Relaxed point defects in Ca2MgO3 (P-3m1)

Each is one defect in a periodic cell, named by the atoms that it adds and removes. Nearby atoms may have rearranged, and its site needn't be the most stable one. Unless it was free, the lattice is the bulk crystal's, which may come from another functional.

N in place of one O atom (Ca18Mg9NO26, charge -1), loosely relaxed in r2SCAN:
54
Lattice="-9.7709 0 0 -4.8854 -8.4618 0 -4.8854 2.8206 7.999" pbc="T T T"
Mg -3.262 -5.646 0.001
Mg -9.767 -0.004 0
Mg -6.514 -0.011 -0.001
O -13.008 -7.516 1.138
O -6.531 -7.517 1.139
O -9.767 -1.901 1.139
O -9.767 -7.514 1.168
O -11.389 -4.708 1.174
O -8.148 -4.709 1.166
O -4.884 -4.693 1.153
O -6.504 -1.888 1.158
O -3.264 -1.888 1.154
Ca -14.659 -6.604 2.6
Ca -11.404 -6.591 2.588
Ca -8.13 -6.588 2.588
Ca -13.029 -3.762 2.578
Ca -9.766 -3.751 2.586
Ca -6.515 -3.765 2.577
Ca -11.38 -0.932 2.604
Ca -8.157 -0.934 2.604
Ca -4.884 -0.94 2.577
O -13.007 -5.614 3.998
O -9.768 -5.641 3.997
O -6.529 -5.614 3.999
O -11.414 -2.856 3.999
O -8.122 -2.855 3.999
O -4.886 -2.822 3.993
N -9.768 0 3.995
O -6.476 -0.002 3.998
O -3.29 -0.002 3.996
Ca -14.657 -4.71 5.406
Ca -11.393 -4.706 5.421
Ca -8.139 -4.705 5.417
Ca -13.021 -1.877 5.404
Ca -9.765 -1.856 5.391
Ca -6.52 -1.878 5.408
Ca -11.379 0.924 5.394
Ca -8.158 0.922 5.392
Ca -4.882 0.939 5.416
O -16.277 -3.76 6.828
O -13.035 -3.758 6.825
O -9.766 -3.767 6.839
O -14.654 -0.95 6.827
O -13.033 1.883 6.841
O -6.505 1.88 6.84
O -11.416 -0.958 6.855
O -8.121 -0.951 6.859
O -9.766 1.9 6.851
Mg -14.656 -2.822 7.997
Mg -11.389 -2.824 7.998
Mg -13.022 0.005 7.997
Mg -9.768 0.003 7.988
Mg -6.517 0.003 7.998
Mg -8.134 2.812 7.997

N in place of one O atom (Ca18Mg9NO26, charge +1, atomic moments summing to 1.4 μB), loosely relaxed in r2SCAN:
54
Lattice="-9.7709 0 0 -4.8854 -8.4618 0 -4.8854 2.8206 7.999" pbc="T T T"
Mg -11.545 -8.386 0.005
Mg -6.499 -5.65 0
Mg -11.384 -2.828 0.001
Mg -7.982 -8.417 0.05
Mg -4.851 -2.985 0.063
O -9.756 -7.549 1.107
O -6.489 -1.882 1.117
O -13.036 -7.516 1.172
O -6.491 -7.519 1.178
O -11.393 -4.71 1.158
O -8.13 -4.708 1.151
O -4.878 -4.724 1.181
O -9.759 -1.883 1.16
O -3.247 -1.886 1.151
Ca -14.65 -6.586 2.6
Ca -11.395 -6.577 2.579
Ca -8.142 -6.574 2.575
Ca -13.006 -3.767 2.591
Ca -9.765 -3.764 2.571
Ca -6.521 -3.763 2.578
Ca -11.38 -0.953 2.591
Ca -8.145 -0.944 2.582
Ca -4.88 -0.944 2.551
O -9.769 -5.65 3.981
O -16.28 -5.643 4.012
O -13.036 -5.648 4.026
O -11.393 -2.822 3.997
O -8.135 -2.815 3.983
O -4.881 -2.814 3.99
O -9.768 0.017 4.032
O -6.508 -0.002 3.981
O -3.258 -0.004 3.987
Ca -11.386 -4.697 5.402
Ca -8.16 -4.689 5.398
Ca -14.671 -4.622 5.36
Ca -13.019 -1.88 5.409
Ca -9.765 -1.889 5.403
Ca -6.516 -1.873 5.407
Ca -11.472 0.92 5.366
Ca -8.085 0.914 5.387
Ca -4.888 0.938 5.405
O -13.025 -3.786 6.826
O -9.774 -3.756 6.838
O -16.305 -3.744 6.823
O -14.65 -0.943 6.827
O -11.368 -0.92 6.829
O -8.149 -0.932 6.837
O -13.054 1.891 6.825
O -6.51 1.885 6.835
N -9.844 1.949 6.966
Mg -17.907 -2.825 7.993
Mg -14.655 -2.813 7.983
Mg -13.035 0 7.984
Mg -14.652 2.816 7.993

N in place of one O atom (Ca18Mg9NO26, charge +3), loosely relaxed in r2SCAN:
54
Lattice="-9.7709 0 0 -4.8854 -8.4618 0 -4.8854 2.8206 7.999" pbc="T T T"
Mg -4.935 -8.373 0.086
Mg -7.927 -8.327 0.098
Mg -11.4 -7.814 0.154
O -6.522 -1.994 0.89
O -3.325 -1.799 1.035
O -11.402 -4.668 1.14
O -9.749 -1.859 1.127
O -13.01 -7.453 1.199
O -6.465 -7.492 1.202
O -9.743 -7.439 1.166
O -8.134 -4.707 1.153
O -4.876 -4.715 1.166
Ca -13.012 -3.726 2.548
Ca -8.134 -0.932 2.544
Ca -4.863 -0.902 2.536
Ca -14.623 -6.557 2.618
Ca -8.123 -6.554 2.611
Ca -6.509 -3.806 2.584
Ca -9.763 -3.748 2.575
Ca -11.379 -0.966 2.567
Ca -11.373 -6.474 2.673
O -8.09 -2.831 3.946
O -4.897 -2.805 3.928
O -11.394 -2.829 3.957
O -9.706 -0.017 3.988
O -6.477 0.038 3.968
O -3.253 -0.021 3.973
O -16.246 -5.672 4.063
O -13.034 -5.621 4.058
O -9.712 -5.636 4.052
Ca -14.646 -4.592 5.329
Ca -11.372 0.787 5.298
Ca -8.04 0.911 5.341
Ca -11.362 -4.689 5.424
Ca -8.095 -4.675 5.395
Ca -13.013 -1.924 5.371
Ca -9.74 -1.949 5.359
Ca -6.503 -1.84 5.369
Ca -4.849 0.926 5.398
O -13.039 -3.837 6.843
O -16.255 -3.654 6.78
O -11.377 -1.103 6.787
O -14.633 -0.941 6.804
O -8.186 -0.904 6.797
O -6.477 1.898 6.832
O -9.705 -3.819 6.855
O -12.65 1.651 7.011
N -11.265 1.565 7.623
Mg -11.378 -2.839 7.984
Mg -14.604 -2.74 7.99
Mg -8.174 -2.727 7.996
Mg -9.779 -0.274 7.963
Mg -13.111 -0.208 7.969
Mg -6.515 0.036 7.972

N in place of one O atom (Ca18Mg9NO26, charge +2, atomic moments summing to 0.7 μB), loosely relaxed in r2SCAN:
54
Lattice="-9.7709 0 0 -4.8854 -8.4618 0 -4.8854 2.8206 7.999" pbc="T T T"
Mg -11.388 -2.81 0.016
Mg -8.151 -2.81 0.017
Mg -4.884 -2.999 0.096
O -9.77 -8.216 0.46
O -13.035 -7.525 1.193
O -6.505 -7.526 1.192
O -11.362 -4.754 1.16
O -8.178 -4.754 1.16
O -4.885 -4.721 1.2
O -9.77 -1.874 1.163
O -6.571 -1.922 1.18
O -3.198 -1.921 1.18
Ca -14.656 -6.578 2.61
Ca -11.476 -6.542 2.64
Ca -8.062 -6.541 2.641
Ca -13.007 -3.762 2.602
Ca -9.77 -3.753 2.576
Ca -6.534 -3.762 2.602
Ca -11.373 -0.954 2.619
Ca -8.167 -0.954 2.618
Ca -4.886 -1.014 2.556
O -9.77 -5.667 3.938
O -16.274 -5.64 4.045
O -13.037 -5.64 4.045
O -11.386 -2.817 4.009
O -8.154 -2.816 4.009
O -4.884 -2.804 3.996
O -6.503 0.026 3.957
O -3.265 0.026 3.956
O -9.77 0.047 4.078
Ca -11.374 -4.669 5.406
Ca -8.165 -4.669 5.406
Ca -14.655 -4.605 5.426
Ca -13.002 -1.85 5.397
Ca -9.77 -1.871 5.438
Ca -6.537 -1.851 5.398
Ca -11.441 0.945 5.426
Ca -8.1 0.946 5.426
Ca -4.884 0.944 5.39
O -16.318 -3.714 6.839
O -12.992 -3.713 6.839
O -14.655 -0.906 6.809
O -13.074 1.892 6.819
O -6.467 1.892 6.819
O -9.77 -3.756 6.854
O -11.374 -0.892 6.854
O -8.164 -0.892 6.854
N -9.772 2.257 7.293
Mg -14.655 -2.613 7.891
Mg -11.401 -2.82 7.996
Mg -8.139 -2.819 7.996
Mg -14.656 2.816 7.997
Mg -11.736 2.81 7.984
Mg -7.805 2.804 7.987

N in place of one O atom (Ca18Mg9NO26, atomic moments summing to 0.7 μB), loosely relaxed in r2SCAN:
54
Lattice="-9.7709 0 0 -4.8854 -8.4618 0 -4.8854 2.8206 7.999" pbc="T T T"
Mg -9.76 -5.633 0
Mg -11.385 -2.823 -0.001
Mg -8.139 -2.821 0.004
O -13.019 -7.52 1.163
O -9.759 -7.505 1.162
O -6.5 -7.517 1.161
O -11.386 -4.697 1.166
O -8.134 -4.699 1.167
O -4.877 -4.702 1.162
O -9.761 -1.88 1.167
O -6.516 -1.888 1.167
O -3.241 -1.883 1.157
Ca -4.874 -0.936 2.548
Ca -14.647 -6.579 2.588
Ca -11.39 -6.577 2.581
Ca -8.131 -6.578 2.583
Ca -13.016 -3.76 2.58
Ca -9.759 -3.757 2.58
Ca -6.507 -3.759 2.583
Ca -11.389 -0.937 2.58
Ca -8.132 -0.941 2.582
O -16.267 -5.642 4.011
O -13.022 -5.64 4.006
O -9.759 -5.638 3.993
O -11.388 -2.818 3.992
O -8.132 -2.819 3.997
O -4.873 -2.812 3.987
O -9.761 0.007 4.009
O -6.496 -0.001 3.987
O -3.252 -0.002 3.992
Ca -14.643 -4.663 5.417
Ca -11.382 -4.696 5.406
Ca -8.132 -4.699 5.409
Ca -13.017 -1.88 5.407
Ca -9.759 -1.883 5.408
Ca -6.497 -1.878 5.405
Ca -11.418 0.925 5.417
Ca -8.098 0.925 5.417
Ca -4.874 0.943 5.406
O -9.757 -3.757 6.828
O -16.289 -3.735 6.831
O -12.999 -3.74 6.832
O -11.399 -0.963 6.831
O -8.118 -0.964 6.83
O -14.645 -0.936 6.834
O -13.045 1.885 6.833
O -6.477 1.889 6.831
N -9.765 1.883 6.886
Mg -16.33 -5.611 7.985
Mg -12.956 -5.601 7.988
Mg -17.896 -2.816 7.989
Mg -11.391 -2.813 7.988
Mg -9.767 -0.064 7.985
Mg -14.644 2.818 7.989

Na in place of one Mg atom (Ca18Mg8NaO27, charge -1), loosely relaxed in r2SCAN:
54
Lattice="-9.7709 0 0 -4.8854 -8.4618 0 -4.8854 2.8206 7.999" pbc="T T T"
Mg -9.767 -5.641 0
O -12.911 -7.456 1.214
O -9.771 -7.52 1.163
O -6.627 -7.456 1.214
O -11.396 -4.703 1.163
O -8.144 -4.704 1.163
O -4.885 -4.69 1.164
O -9.769 -2.013 1.214
O -6.502 -1.888 1.164
O -3.266 -1.887 1.164
Ca -14.654 -6.591 2.53
Ca -11.391 -0.936 2.529
Ca -8.15 -0.935 2.529
Ca -11.379 -6.569 2.607
Ca -8.162 -6.572 2.606
Ca -13.022 -3.765 2.581
Ca -9.771 -3.784 2.606
Ca -6.518 -3.763 2.581
Ca -4.885 -0.935 2.582
O -9.771 -0.001 3.935
O -13.033 -5.631 3.994
O -6.507 -5.631 3.991
O -11.41 -2.82 3.993
O -8.129 -2.822 3.992
O -4.884 -2.822 3.993
O -6.507 -0.012 3.992
O -3.261 -0.012 3.994
O -9.769 -5.642 4.052
Ca -14.656 -4.709 5.406
Ca -13.021 -1.879 5.406
Ca -9.767 -1.858 5.379
Ca -6.517 -1.879 5.406
Ca -11.378 0.93 5.379
Ca -8.162 0.927 5.379
Ca -11.391 -4.706 5.458
Ca -8.145 -4.705 5.457
Ca -4.885 0.945 5.456
O -16.272 -3.755 6.823
O -13.038 -3.755 6.823
O -9.769 -3.627 6.771
O -14.655 -0.954 6.823
O -11.394 -0.938 6.823
O -8.144 -0.939 6.824
O -12.913 1.813 6.771
O -6.629 1.813 6.772
O -9.77 1.876 6.824
Mg -16.282 -5.639 7.991
Na -9.77 -5.641 7.991
Mg -11.396 -2.82 7.992
Mg -8.141 -2.819 7.993
Mg -13.027 0.001 7.992
Mg -9.773 -0.001 7.987
Mg -6.517 -0.001 7.993
Mg -8.142 2.818 7.994

Na in place of one Mg atom (Ca18Mg8NaO27, charge +1), loosely relaxed in r2SCAN:
54
Lattice="-9.7709 0 0 -4.8854 -8.4618 0 -4.8854 2.8206 7.999" pbc="T T T"
Mg -6.523 -5.655 0.009
Mg -4.884 -2.828 0.009
Mg -6.143 0.001 0.001
Mg -3.209 0 0.002
Na -0.267 0.001 0
Mg -8.16 -2.967 0.118
O -12.884 -8.008 0.613
O -9.751 -7.521 1.2
O -11.441 -4.782 1.154
O -4.864 -4.751 1.155
O -8.154 -4.717 1.2
O -9.794 -2.049 1.232
O -6.43 -1.95 1.204
O -3.253 -1.885 1.158
O -6.647 -7.454 1.257
Ca -8.147 -1.026 2.519
Ca -14.749 -6.564 2.59
Ca -11.356 -6.571 2.621
Ca -8.175 -6.567 2.639
Ca -13.023 -3.773 2.569
Ca -9.803 -3.803 2.636
Ca -6.499 -3.78 2.611
Ca -11.408 -0.955 2.559
Ca -4.85 -0.964 2.611
O -13.04 -5.677 3.919
O -9.787 0.023 3.924
O -6.523 0.005 3.948
O -14.64 -2.821 4.001
O -11.429 -2.82 4.002
O -8.138 -2.82 3.999
O -9.786 -5.665 4.077
O -16.295 -5.646 4.054
O -13.04 0.038 4.083
Ca -14.62 -4.678 5.39
Ca -11.404 -4.686 5.444
Ca -13.024 -1.867 5.433
Ca -6.5 -1.863 5.391
Ca -9.801 -1.837 5.366
Ca -11.358 0.934 5.385
Ca -8.176 0.927 5.361
Ca -4.978 0.924 5.414
Ca -8.144 -4.612 5.483
O -6.649 1.814 6.745
O -13.022 -3.756 6.845
O -16.199 -3.693 6.799
O -9.789 -3.592 6.771
O -14.635 -0.892 6.847
O -11.438 -0.859 6.847
O -8.153 -0.921 6.8
O -9.751 1.881 6.803
O -12.889 2.345 7.376
Mg -8.161 -2.667 7.881
Mg -14.654 -2.813 7.994
Mg -6.523 0.017 7.994

Tl in place of one Mg atom (Ca18Mg8O27Tl, charge +1), loosely relaxed in r2SCAN:
54
Lattice="-9.7709 0 0 -4.8854 -8.4618 0 -4.8854 2.8206 7.999" pbc="T T T"
O -12.971 -7.492 1.18
O -9.77 -7.526 1.157
O -6.567 -7.492 1.179
O -11.403 -4.7 1.157
O -8.139 -4.7 1.157
O -4.884 -4.707 1.152
O -9.767 -1.943 1.181
O -6.516 -1.881 1.154
O -3.25 -1.88 1.153
Ca -14.655 -6.552 2.606
Ca -11.388 -6.574 2.589
Ca -8.153 -6.576 2.588
Ca -13.035 -3.758 2.579
Ca -9.772 -3.774 2.588
Ca -6.506 -3.759 2.579
Ca -11.424 -0.955 2.606
Ca -8.116 -0.955 2.605
Ca -4.884 -0.948 2.578
O -13.028 -5.641 3.993
O -9.769 -5.642 4.019
O -6.513 -5.641 3.993
O -11.4 -2.821 3.993
O -8.139 -2.822 3.992
O -4.884 -2.821 3.994
O -9.77 0 3.968
O -6.511 -0.003 3.993
O -3.257 -0.002 3.993
Ca -14.655 -4.696 5.407
Ca -11.424 -4.688 5.38
Ca -8.115 -4.686 5.381
Ca -13.031 -1.884 5.407
Ca -9.767 -1.869 5.397
Ca -6.507 -1.886 5.409
Ca -11.387 0.934 5.398
Ca -8.151 0.933 5.398
Ca -4.885 0.91 5.381
O -16.287 -3.765 6.833
O -13.025 -3.762 6.832
O -9.773 -3.699 6.806
O -14.655 -0.937 6.832
O -11.399 -0.942 6.829
O -8.139 -0.942 6.829
O -12.973 1.849 6.808
O -9.769 1.883 6.83
O -6.569 1.851 6.806
Mg -16.21 -5.64 7.993
Tl -9.77 -5.641 7.994
Mg -14.652 -2.82 7.994
Mg -11.433 -2.757 7.992
Mg -8.104 -2.756 7.992
Mg -12.99 -0.062 7.993
Mg -6.553 -0.065 7.992
Mg -9.773 0 7.992
Mg -8.214 2.819 7.994

Tl in place of one Mg atom (Ca18Mg8O27Tl, charge -1), loosely relaxed in r2SCAN:
54
Lattice="-9.7709 0 0 -4.8854 -8.4618 0 -4.8854 2.8206 7.999" pbc="T T T"
Mg -9.766 -5.641 0.011
O -9.772 -7.521 1.169
O -11.399 -4.701 1.167
O -8.143 -4.701 1.168
O -4.885 -4.681 1.166
O -6.493 -1.894 1.168
O -3.273 -1.891 1.165
O -12.785 -7.38 1.266
O -6.76 -7.382 1.26
O -9.769 -2.163 1.264
Ca -14.655 -6.569 2.518
Ca -11.409 -0.948 2.518
Ca -8.132 -0.946 2.516
Ca -13.025 -3.763 2.583
Ca -6.516 -3.764 2.584
Ca -4.885 -0.937 2.583
Ca -8.194 -6.551 2.652
Ca -11.344 -6.55 2.652
Ca -9.77 -3.825 2.651
O -9.767 -0.002 3.862
O -13.039 -5.622 3.993
O -6.503 -5.623 3.994
O -11.42 -2.822 3.993
O -8.119 -2.822 3.993
O -4.884 -2.821 3.994
O -6.501 -0.021 3.994
O -3.267 -0.018 3.993
O -9.771 -5.641 4.122
Ca -9.77 -1.816 5.332
Ca -11.342 0.908 5.332
Ca -8.198 0.908 5.333
Ca -14.655 -4.706 5.403
Ca -13.021 -1.878 5.403
Ca -6.516 -1.881 5.405
Ca -11.406 -4.699 5.469
Ca -8.131 -4.695 5.47
Ca -4.886 0.928 5.47
O -9.77 -3.473 6.723
O -12.775 1.733 6.727
O -6.76 1.735 6.723
O -16.266 -3.754 6.822
O -13.046 -3.75 6.819
O -14.654 -0.963 6.82
O -11.395 -0.941 6.819
O -8.142 -0.941 6.819
O -9.769 1.88 6.818
Mg -16.219 -5.641 7.992
Tl -9.769 -5.642 7.988
Mg -11.426 -2.765 7.993
Mg -8.111 -2.764 7.993
Mg -12.993 -0.052 7.991
Mg -6.551 -0.055 7.992
Mg -9.774 0 7.974
Mg -8.205 2.818 7.994

Tl in place of one Mg atom (Ca18Mg8O27Tl, atomic moments summing to 0.9 μB), loosely relaxed in r2SCAN:
54
Lattice="-9.7709 0 0 -4.8854 -8.4618 0 -4.8854 2.8206 7.999" pbc="T T T"
Mg -9.768 -5.642 0.002
O -9.77 -7.524 1.164
O -12.868 -7.433 1.229
O -6.673 -7.431 1.226
O -11.4 -4.701 1.163
O -8.14 -4.7 1.163
O -4.885 -4.692 1.159
O -9.768 -2.063 1.23
O -6.503 -1.888 1.16
O -3.265 -1.886 1.16
Ca -14.654 -6.559 2.562
Ca -11.364 -6.561 2.622
Ca -8.175 -6.562 2.622
Ca -13.031 -3.76 2.582
Ca -9.771 -3.802 2.622
Ca -6.51 -3.759 2.582
Ca -11.418 -0.953 2.563
Ca -8.121 -0.951 2.563
Ca -4.886 -0.944 2.582
O -9.769 -0.001 3.912
O -13.034 -5.63 3.993
O -6.506 -5.631 3.992
O -11.412 -2.821 3.993
O -8.128 -2.822 3.993
O -4.884 -2.822 3.993
O -6.506 -0.012 3.994
O -3.263 -0.012 3.993
O -9.77 -5.642 4.073
Ca -14.655 -4.698 5.404
Ca -11.417 -4.692 5.423
Ca -8.12 -4.689 5.423
Ca -13.03 -1.883 5.404
Ca -6.509 -1.884 5.404
Ca -9.768 -1.841 5.364
Ca -11.364 0.92 5.364
Ca -8.176 0.919 5.364
Ca -4.885 0.916 5.423
O -16.275 -3.757 6.827
O -13.036 -3.755 6.826
O -9.771 -3.579 6.757
O -14.655 -0.95 6.827
O -11.4 -0.942 6.823
O -8.139 -0.942 6.823
O -12.867 1.788 6.76
O -6.672 1.79 6.758
O -9.769 1.882 6.823
Mg -16.213 -5.641 7.993
Mg -13.097 -5.642 7.993
Tl -9.77 -5.642 7.993
Mg -11.433 -2.76 7.993
Mg -8.106 -2.76 7.993
Mg -12.991 -0.06 7.993
Mg -6.55 -0.062 7.994
Mg -9.771 0 7.983

Li in place of one Mg atom (Ca18LiMg8O27, charge +1), loosely relaxed in r2SCAN:
54
Lattice="-9.7709 0 0 -4.8854 -8.4618 0 -4.8854 2.8206 7.999" pbc="T T T"
Mg -8.078 -8.454 0.008
Mg -9.788 -5.627 0.016
Mg -6.488 -5.63 0.011
Mg -11.384 -2.776 0.018
Mg -4.882 -2.791 0.013
Li -0.384 -0.054 0.044
Mg -6.195 -0.041 0
O -13.085 -8.396 0.115
Mg -8.165 -2.935 0.07
O -9.8 -7.514 1.212
O -6.556 -7.487 1.216
O -11.458 -4.77 1.178
O -8.143 -4.707 1.204
O -4.851 -4.713 1.178
O -9.813 -2.028 1.235
O -6.436 -1.899 1.202
O -3.257 -1.864 1.167
Ca -8.163 -1.007 2.503
Ca -8.148 -6.57 2.627
Ca -14.753 -6.519 2.632
Ca -9.782 -3.785 2.645
Ca -6.512 -3.752 2.62
Ca -13.015 -3.74 2.598
Ca -11.398 -0.944 2.568
Ca -4.851 -0.939 2.632
Ca -11.313 -6.516 2.703
O -9.749 0.049 3.92
O -13.031 -5.643 3.958
O -14.647 -2.808 4.016
O -11.409 -2.807 4.019
O -8.139 -2.802 4.004
O -6.531 0.025 3.956
O -16.291 -5.628 4.055
O -9.761 -5.645 4.094
O -13.024 0.036 4.074
Ca -14.628 -4.657 5.415
Ca -13.017 -1.87 5.443
Ca -6.504 -1.852 5.394
Ca -9.786 -1.812 5.367
Ca -11.364 0.937 5.406
Ca -8.138 0.968 5.387
Ca -11.378 -4.653 5.49
Ca -4.917 0.947 5.474
Ca -8.163 -4.651 5.577
O -16.237 -3.706 6.848
O -9.778 -3.552 6.804
O -8.136 -0.867 6.807
O -9.742 1.9 6.815
O -6.566 1.876 6.818
O -13.027 -3.751 6.871
O -14.653 -0.926 6.853
O -11.412 -0.886 6.852
O -12.95 1.843 7.025
Mg -8.174 -2.559 7.887

Li in place of one Mg atom (Ca18LiMg8O27, charge +3), loosely relaxed in r2SCAN:
54
Lattice="-9.7709 0 0 -4.8854 -8.4618 0 -4.8854 2.8206 7.999" pbc="T T T"
Mg -8.091 -8.456 0.012
Mg -9.782 -5.625 0.026
Mg -6.501 -5.62 0.024
Mg -11.39 -2.794 0.018
Mg -4.869 -2.787 0.012
Li -0.427 -0.052 0.04
O -8.247 -0.011 0.042
Mg -8.158 -2.942 0.071
O -9.797 -7.513 1.213
O -6.553 -7.49 1.208
O -11.444 -4.752 1.179
O -8.137 -4.707 1.199
O -4.851 -4.708 1.179
O -9.784 -2.016 1.221
O -6.468 -1.873 1.183
O -3.254 -1.862 1.167
Ca -8.15 -6.566 2.628
Ca -14.746 -6.513 2.631
Ca -9.783 -3.793 2.646
Ca -13.02 -3.737 2.6
Ca -6.498 -3.747 2.613
Ca -8.151 -1.01 2.558
Ca -11.403 -0.939 2.579
Ca -4.857 -0.94 2.632
Ca -11.312 -6.518 2.7
O -9.753 0.048 3.927
O -13.026 -5.64 3.966
O -14.646 -2.808 4.025
O -11.399 -2.803 4.027
O -8.135 -2.802 4.005
O -6.529 0.024 3.961
O -16.291 -5.623 4.053
O -9.76 -5.637 4.089
O -13.024 0.035 4.068
Ca -14.628 -4.661 5.422
Ca -13.02 -1.869 5.449
Ca -6.498 -1.856 5.406
Ca -9.772 -1.806 5.372
Ca -11.356 0.936 5.402
Ca -8.14 0.967 5.391
Ca -11.395 -4.665 5.477
Ca -8.149 -4.635 5.512
Ca -4.927 0.937 5.464
O -9.755 -3.57 6.837
O -8.132 -0.862 6.815
O -9.743 1.9 6.821
O -6.567 1.883 6.832
O -16.268 -3.732 6.891
O -13.022 -3.746 6.88
O -14.651 -0.923 6.864
O -11.398 -0.893 6.856
O -12.97 1.856 6.957
Mg -8.147 -2.55 7.895
Mg -11.071 2.796 7.998

Li in place of one Mg atom (Ca18LiMg8O27, charge +2, atomic moments summing to 0.9 μB), loosely relaxed in r2SCAN:
54
Lattice="-9.7709 0 0 -4.8854 -8.4618 0 -4.8854 2.8206 7.999" pbc="T T T"
Mg -8.089 -8.454 0.009
Mg -9.779 -5.633 0.025
Mg -6.508 -5.633 0.032
Mg -4.872 -2.782 0.013
Mg -1.623 -2.778 0.013
O -8.272 0 0.037
Mg -8.161 -2.964 0.079
Li -0.451 -0.087 0.059
O -9.804 -7.51 1.212
O -6.548 -7.487 1.218
O -11.442 -4.751 1.179
O -8.137 -4.709 1.209
O -4.85 -4.714 1.179
O -9.78 -2 1.222
O -6.478 -1.86 1.178
O -3.254 -1.86 1.169
Ca -8.15 -6.57 2.627
Ca -14.749 -6.514 2.642
Ca -9.783 -3.786 2.641
Ca -13.02 -3.733 2.606
Ca -6.496 -3.746 2.608
Ca -8.154 -1.015 2.574
Ca -11.407 -0.94 2.585
Ca -4.854 -0.938 2.631
Ca -11.305 -6.509 2.711
O -9.749 0.041 3.931
O -13.026 -5.64 3.963
O -14.654 -2.806 4.023
O -11.393 -2.808 4.032
O -8.134 -2.8 4.007
O -6.531 0.022 3.955
O -16.29 -5.622 4.052
O -9.755 -5.634 4.096
O -13.024 0.038 4.071
Ca -14.625 -4.66 5.418
Ca -13.019 -1.87 5.442
Ca -9.778 -1.806 5.374
Ca -6.492 -1.849 5.408
Ca -11.348 0.931 5.389
Ca -8.136 0.969 5.388
Ca -11.395 -4.668 5.479
Ca -8.14 -4.626 5.482
Ca -4.934 0.932 5.452
O -9.731 -3.579 6.842
O -8.134 -0.865 6.811
O -9.743 1.896 6.818
O -6.564 1.876 6.821
O -16.275 -3.737 6.884
O -13.021 -3.75 6.872
O -14.647 -0.919 6.863
O -11.402 -0.892 6.857
O -12.953 1.874 6.959
Mg -8.143 -2.536 7.903
Mg -11.07 2.792 7.991
